Relaxed structures: F-43m CdTe(110) on I-42m Cu2ZnGeS4(110)

4 cells of CdTe(110) on 3 of Cu2ZnGeS4(110), with [001] along [1-11]; the film is strained by −0.7% and −1.3% in the plane and +1.1% along its normal. The learned potential PET-MAD placed the film on the substrate, for up to three pairs of terminations. DFT then relaxed up to 6 Å on each side of the interface, with the rest of the substrate held and the rest of the film rigid, and the same atoms of each slab alone.

The interface (40 Cd, 36 Cu, 18 Ge, 72 S, 40 Te and 18 Zn atoms), relaxed in r2SCAN+rVV10:
224
Lattice="6.4677 0 0 -0.0908 18.2612 0 0 0 60.48" pbc="T T F"
S 5.234 5.562 7.541
S 3.047 11.649 7.541
S 0.861 17.736 7.541
Cu 5.692 3.652 8.272
Cu 3.506 9.739 8.272
Cu 1.32 15.826 8.272
S 2.104 5.486 9.377
Ge 4.291 6.004 9.431
S 6.385 11.573 9.377
Ge 2.105 12.091 9.431
S 4.199 17.66 9.377
Ge -0.081 18.178 9.431
S 6.447 2.22 9.63
S 4.261 8.307 9.63
S 2.075 14.394 9.63
Zn 1.931 3.352 10.035
Zn 6.213 9.439 10.035
Zn 4.027 15.526 10.035
Cu 1.097 5.988 11.345
Cu 5.379 12.075 11.345
Cu 3.193 18.162 11.345
S 5.361 5.361 11.355
S 3.175 11.448 11.355
S 0.989 17.535 11.355
S 3.255 2.241 11.521
Cu 5.364 3.1 11.457
S 1.069 8.328 11.521
Cu 3.177 9.187 11.457
S 5.35 14.415 11.521
Cu 0.991 15.274 11.457
Zn 0 0 13.297
S 0.002 2.342 13.297
Ge 2.141 3.043 13.297
S 2.079 5.294 13.297
Zn 4.282 6.087 13.297
S 4.284 8.429 13.297
Ge -0.045 9.131 13.297
S 6.36 11.381 13.297
Zn 2.095 12.174 13.297
S 2.097 14.516 13.297
Ge 4.236 15.218 13.297
S 4.174 17.468 13.297
S 3.241 2.269 15.102
S 1.055 8.357 15.102
S 5.337 14.444 15.102
Cu 3.234 0 15.157
Cu 5.375 3.043 15.157
S 5.382 5.313 15.213
Cu 1.048 6.087 15.157
Cu 3.188 9.131 15.157
S 3.196 11.4 15.213
Cu 5.329 12.174 15.157
Cu 1.002 15.218 15.157
S 1.01 17.487 15.213
Ge 0 0 17.018
S 6.405 2.25 17.018
Zn 2.141 3.043 17.018
S 2.143 5.385 17.018
Ge 4.282 6.087 17.018
S 4.219 8.337 17.018
Zn -0.045 9.131 17.018
S -0.043 11.472 17.018
Ge 2.095 12.174 17.018
S 2.033 14.424 17.018
Zn 4.236 15.218 17.018
S 4.238 17.559 17.018
S 5.382 5.313 18.823
S 3.196 11.4 18.823
S 1.01 17.487 18.823
Cu 3.234 0 18.878
S 3.241 2.269 18.934
Cu 5.375 3.043 18.878
Cu 1.048 6.087 18.878
S 1.055 8.357 18.934
Cu 3.188 9.131 18.878
Cu 5.329 12.174 18.878
S 5.337 14.444 18.934
Cu 1.002 15.218 18.878
Zn 0 0 20.739
S 0.002 2.342 20.739
Ge 2.141 3.043 20.739
S 2.079 5.294 20.739
Zn 4.282 6.087 20.739
S 4.284 8.429 20.739
Ge -0.045 9.131 20.739
S 6.36 11.381 20.739
Zn 2.095 12.174 20.739
S 2.097 14.516 20.739
Ge 4.236 15.218 20.739
S 4.174 17.468 20.739
S 3.241 2.269 22.544
S 1.055 8.357 22.544
S 5.337 14.444 22.544
Cu 3.234 0 22.6
Cu 5.375 3.043 22.6
Cu 1.048 6.087 22.6
Cu 3.188 9.131 22.6
Cu 5.329 12.174 22.6
Cu 1.002 15.218 22.6
S 5.382 5.313 22.655
S 3.196 11.4 22.655
S 1.01 17.487 22.655
Ge 4.268 6.099 24.429
S -0.03 11.461 24.447
Ge 2.105 12.188 24.444
Zn 4.247 15.239 24.446
S 6.407 2.245 24.474
Zn 2.156 3.004 24.517
S 2.136 5.365 24.47
S 4.205 8.349 24.474
Zn 6.42 9.127 24.46
S 2.048 14.437 24.478
S 4.219 17.577 24.474
Ge -0.088 18.238 24.488
S 5.358 5.317 26.243
S 3.211 11.396 26.247
S 5.45 14.448 26.239
Cu 5.312 3.002 26.32
Cu 1.036 6.091 26.326
Cu 5.351 12.19 26.31
S 0.965 17.494 26.316
Cu 3.208 0.005 26.351
S 1.055 8.358 26.364
Cu 3.209 9.103 26.389
S 3.19 2.265 26.468
Cu 1.165 15.187 26.461
Zn 3.967 6.351 27.747
Zn 1.911 12.416 27.853
Ge 4.455 15.132 28.133
Zn 6.404 0.165 28.216
Ge 6.418 9.093 28.187
S 6.359 11.368 28.176
S 4.168 17.389 28.174
S 6.359 2.51 28.25
S 1.994 5.327 28.253
S 4.251 8.526 28.312
S 2.281 14.575 28.37
Ge 2.116 2.958 28.459
S 5.901 14.496 29.648
Cu 5.226 12.373 29.798
Cu 2.741 17.109 29.873
Cu 2.05 6.705 29.973
S 0.949 8.615 30.074
S 0.839 18.073 30.184
Te 3.607 11.185 31.336
Te 3.715 2.12 31.371
Cd 5.412 9.026 31.729
Te 3.82 6.675 31.773
Cd 5.402 18.127 31.78
Te 3.525 16.057 32.036
Cd 4.924 13.684 32.081
Cd 5.144 4.278 32.244
Cd 2.422 2.19 33.884
Cd 2.302 11.392 33.931
Cd 2.176 6.866 34.044
Te 0.475 13.586 34.031
Te 0.538 0.12 34.14
Te 0.68 4.465 34.117
Te 0.553 9.149 34.057
Cd 1.869 16.018 34.252
Te 3.784 2.24 36.383
Cd 5.42 4.529 36.384
Te 3.761 6.805 36.383
Cd 5.397 9.094 36.384
Te 3.739 11.37 36.383
Cd 5.374 13.659 36.384
Te 3.716 15.936 36.383
Cd 5.352 18.225 36.384
Cd 2.197 2.246 38.717
Te 0.539 4.522 38.716
Cd 2.175 6.811 38.717
Te 0.516 9.088 38.716
Cd 2.152 11.377 38.717
Te 0.493 13.653 38.716
Cd 2.129 15.942 38.717
Te 0.471 18.218 38.716
Te 3.784 2.24 41.049
Te 3.761 6.805 41.049
Te 3.739 11.37 41.049
Te 3.716 15.936 41.049
Cd 5.42 4.529 41.05
Cd 5.397 9.094 41.05
Cd 5.374 13.659 41.05
Cd 5.352 18.225 41.05
Cd 2.197 2.246 43.383
Te 0.539 4.522 43.383
Cd 2.175 6.811 43.383
Te 0.516 9.088 43.383
Cd 2.152 11.377 43.383
Te 0.493 13.653 43.383
Cd 2.129 15.942 43.383
Te 0.471 18.218 43.383
Te 3.784 2.24 45.716
Cd 5.42 4.529 45.717
Te 3.761 6.805 45.716
Cd 5.397 9.094 45.717
Te 3.739 11.37 45.716
Cd 5.374 13.659 45.717
Te 3.716 15.936 45.716
Cd 5.352 18.225 45.717
Cd 2.197 2.246 48.05
Te 0.539 4.522 48.049
Cd 2.175 6.811 48.05
Te 0.516 9.088 48.049
Cd 2.152 11.377 48.05
Te 0.493 13.653 48.049
Cd 2.129 15.942 48.05
Te 0.471 18.218 48.049
Te 3.849 2.226 50.324
Te 3.826 6.792 50.324
Te 3.804 11.357 50.324
Te 3.781 15.922 50.324
Cd 5.501 4.514 50.472
Cd 5.478 9.079 50.472
Cd 5.456 13.644 50.472
Cd 5.433 18.21 50.472
Cd 1.728 2.234 52.096
Cd 1.705 6.799 52.096
Cd 1.682 11.364 52.096
Cd 1.66 15.93 52.096
Te 0.39 4.511 52.923
Te 0.368 9.076 52.923
Te 0.345 13.641 52.923
Te 0.322 18.206 52.923

The strained slab of F-43m CdTe(110) alone (40 Cd and 40 Te atoms), relaxed in r2SCAN+rVV10:
80
Lattice="6.4677 0 0 -0.0908 18.2612 0 0 0 34.56" pbc="T T F"
Te 3.661 2.234 6.575
Te 3.638 6.799 6.574
Te 3.615 11.363 6.574
Te 3.593 15.929 6.575
Cd 4.98 4.525 7.394
Cd 4.958 9.09 7.395
Cd 4.934 13.654 7.396
Cd 4.911 18.22 7.394
Cd 2.306 2.232 9.025
Cd 2.284 6.798 9.025
Cd 2.261 11.362 9.025
Cd 2.238 15.927 9.025
Te 0.63 4.508 9.172
Te 0.607 9.074 9.172
Te 0.584 13.637 9.173
Te 0.561 18.203 9.172
Te 3.812 2.212 11.447
Cd 5.447 4.501 11.447
Te 3.789 6.777 11.447
Cd 5.425 9.066 11.447
Te 3.766 11.342 11.447
Cd 5.402 13.632 11.447
Te 3.744 15.908 11.447
Cd 5.379 18.197 11.447
Cd 2.225 2.218 13.781
Te 0.566 4.495 13.78
Cd 2.202 6.784 13.781
Te 0.544 9.06 13.78
Cd 2.18 11.349 13.781
Te 0.521 13.625 13.78
Cd 2.157 15.914 13.781
Te 0.498 18.191 13.78
Te 3.812 2.212 16.113
Cd 5.447 4.501 16.114
Te 3.789 6.777 16.113
Cd 5.425 9.066 16.114
Te 3.766 11.342 16.113
Cd 5.402 13.632 16.114
Te 3.744 15.908 16.113
Cd 5.379 18.197 16.114
Cd 2.225 2.218 18.447
Te 0.566 4.495 18.446
Cd 2.202 6.784 18.447
Te 0.544 9.06 18.446
Cd 2.18 11.349 18.447
Te 0.521 13.625 18.446
Cd 2.157 15.914 18.447
Te 0.498 18.191 18.446
Te 3.812 2.212 20.779
Cd 5.447 4.501 20.78
Te 3.789 6.777 20.779
Cd 5.425 9.066 20.78
Te 3.766 11.342 20.779
Cd 5.402 13.632 20.78
Te 3.744 15.908 20.779
Cd 5.379 18.197 20.78
Cd 2.225 2.218 23.113
Te 0.566 4.495 23.112
Cd 2.202 6.784 23.113
Te 0.544 9.06 23.112
Cd 2.18 11.349 23.113
Te 0.521 13.625 23.112
Cd 2.157 15.914 23.113
Te 0.498 18.191 23.112
Te 3.877 2.198 25.388
Te 3.854 6.764 25.388
Te 3.832 11.329 25.388
Te 3.809 15.894 25.388
Cd 5.529 4.486 25.536
Cd 5.506 9.051 25.536
Cd 5.483 13.617 25.536
Cd 5.461 18.182 25.536
Cd 1.755 2.206 27.16
Cd 1.733 6.771 27.16
Cd 1.71 11.337 27.16
Cd 1.687 15.902 27.16
Te 0.418 4.483 27.986
Te 0.396 9.048 27.986
Te 0.373 13.613 27.986
Te 0.35 18.178 27.986
